Relaxed point defects in Nb2Ti2SiC3 (P63/mmc)

Each is one defect in a periodic cell, named by the atoms that it adds and removes. Nearby atoms may have rearranged, and its site needn't be the most stable one. Unless it was free, the lattice is the bulk crystal's, which may come from another functional.

One Si vacancy (C42Nb28Si13Ti28), relaxed in r2SCAN:
111
Lattice="-7.7059 -2.6694 0 6.1647 -5.3388 0 0 0 23.1721" pbc="T T T"
C -3.097 -5.347 0.003
C -0.014 -5.348 0.004
C -4.638 -2.679 0.003
C 1.527 -2.679 0.002
Ti -1.555 -0.899 1.24
Ti -1.554 -6.232 1.257
Ti 1.523 -6.239 1.256
Ti -6.175 -3.571 1.255
Ti -3.101 -3.57 1.255
Ti -0.01 -3.571 1.256
Ti 3.069 -3.563 1.254
C -0.033 -7.135 2.54
C -4.637 -4.458 2.531
C 1.544 -4.471 2.54
C -1.551 -4.437 2.541
C 4.61 -4.446 2.5
C -3.106 -1.794 2.5
C -0.004 -1.795 2.5
Nb 3.073 -5.351 3.73
Nb -1.554 -2.674 3.73
Nb -0.018 -0.01 3.73
Nb -3.105 -5.366 3.79
Nb -0.013 -5.348 3.817
Nb -4.617 -2.678 3.789
Nb 1.517 -2.661 3.788
Si -1.59 -6.367 5.794
Si 1.659 -6.205 5.794
Si 3.052 -3.682 5.794
Si -6.268 -3.496 5.794
Si -2.989 -3.526 5.794
Si -0.107 -3.473 5.794
Nb -3.105 -5.366 7.798
Nb -0.013 -5.348 7.771
Nb -4.617 -2.678 7.798
Nb 1.517 -2.661 7.799
Nb 3.073 -5.351 7.858
Nb -1.554 -2.674 7.858
Nb -0.018 -0.01 7.858
C -0.033 -7.135 9.047
C 1.544 -4.471 9.048
C -1.551 -4.437 9.047
C -4.637 -4.458 9.056
C 4.61 -4.446 9.088
C -3.106 -1.794 9.088
C -0.004 -1.795 9.088
Ti -1.554 -6.232 10.331
Ti 1.523 -6.239 10.331
Ti -6.175 -3.571 10.333
Ti -3.101 -3.57 10.333
Ti -0.01 -3.571 10.332
Ti 3.069 -3.563 10.333
Ti -1.555 -0.899 10.348
C -3.097 -5.347 11.585
C -0.014 -5.348 11.583
C 3.066 -5.348 11.591
C -4.638 -2.679 11.585
C -1.554 -2.68 11.591
C 1.527 -2.679 11.585
C -0.014 -0.007 11.591
Ti -0.015 -7.128 12.814
Ti -4.638 -4.458 12.814
Ti -1.556 -4.458 12.814
Ti 1.527 -4.458 12.814
Ti 4.609 -4.458 12.819
Ti -3.097 -1.789 12.819
Ti -0.015 -1.788 12.819
C -1.556 -6.238 14.098
C 1.527 -6.238 14.099
C -6.18 -3.569 14.099
C -3.097 -3.568 14.099
C -0.015 -3.568 14.099
C 3.068 -3.569 14.099
C -1.556 -0.899 14.099
Nb -3.096 -5.347 15.359
Nb -0.015 -5.348 15.36
Nb 3.067 -5.347 15.36
Nb -4.639 -2.679 15.359
Nb -1.556 -2.679 15.361
Nb 1.527 -2.679 15.359
Nb -0.014 -0.009 15.36
Si -0.014 -7.126 17.38
Si -4.638 -4.458 17.38
Si -1.555 -4.459 17.38
Si 1.525 -4.458 17.38
Si 4.608 -4.457 17.38
Si -3.098 -1.79 17.38
Si -0.013 -1.788 17.38
Nb -3.096 -5.347 19.401
Nb -0.015 -5.348 19.4
Nb 3.067 -5.347 19.399
Nb -4.639 -2.679 19.401
Nb -1.556 -2.679 19.399
Nb 1.527 -2.679 19.401
Nb -0.014 -0.009 19.399
C -1.556 -6.238 20.661
C 1.527 -6.238 20.661
C -6.18 -3.569 20.661
C -3.097 -3.568 20.661
C -0.015 -3.568 20.661
C 3.068 -3.569 20.661
C -1.556 -0.899 20.66
Ti -0.015 -7.128 21.946
Ti -4.638 -4.458 21.946
Ti -1.556 -4.458 21.946
Ti 1.527 -4.458 21.946
Ti 4.609 -4.458 21.94
Ti -3.097 -1.789 21.94
Ti -0.015 -1.788 21.94
C 3.066 -5.348 23.168
C -1.554 -2.68 23.169
C -0.014 -0.007 23.169
